Relaxed structures from a DFT study of a free-standing (111) film of 2 cation layers cut from monoclinic (P21/c) HfO2; bare

They can include metastable forms, forms that only their symmetry keeps from distorting, and reference structures, such as a clean host or a free molecule. Many lattices were held, and may come from another functional. Learned potentials proposed many of the starting structures, and made any amorphous part.

A film (8 Hf and 16 O atoms), relaxed in r2SCAN+rVV10:
24
Lattice="7.2621 0 0 -3.1046 6.6914 0 0 0 19" pbc="T T F"
O -1.162 5.982 7.02
O -0.342 1.244 7.293
O 1.745 5.341 7.301
O 3.456 2.032 7.519
Hf 1.599 1.028 7.884
Hf 5.175 0.662 8.006
Hf -0.083 4.816 8.219
Hf 3.165 4.055 8.339
O 1.295 3.147 8.605
O 5.261 4.001 8.688
O 0.158 6.607 9.126
O 3.16 5.953 9.204
O 5.338 1.552 9.796
O 1.078 0.898 9.875
O 3.235 3.504 10.312
O -0.061 4.358 10.395
Hf 5.332 3.45 10.661
Hf 1.318 2.69 10.781
Hf 6.426 0.152 10.994
Hf -0.364 6.477 11.116
O -2.221 5.473 11.481
O -0.51 2.164 11.699
O 1.577 6.261 11.707
O 2.397 1.523 11.98
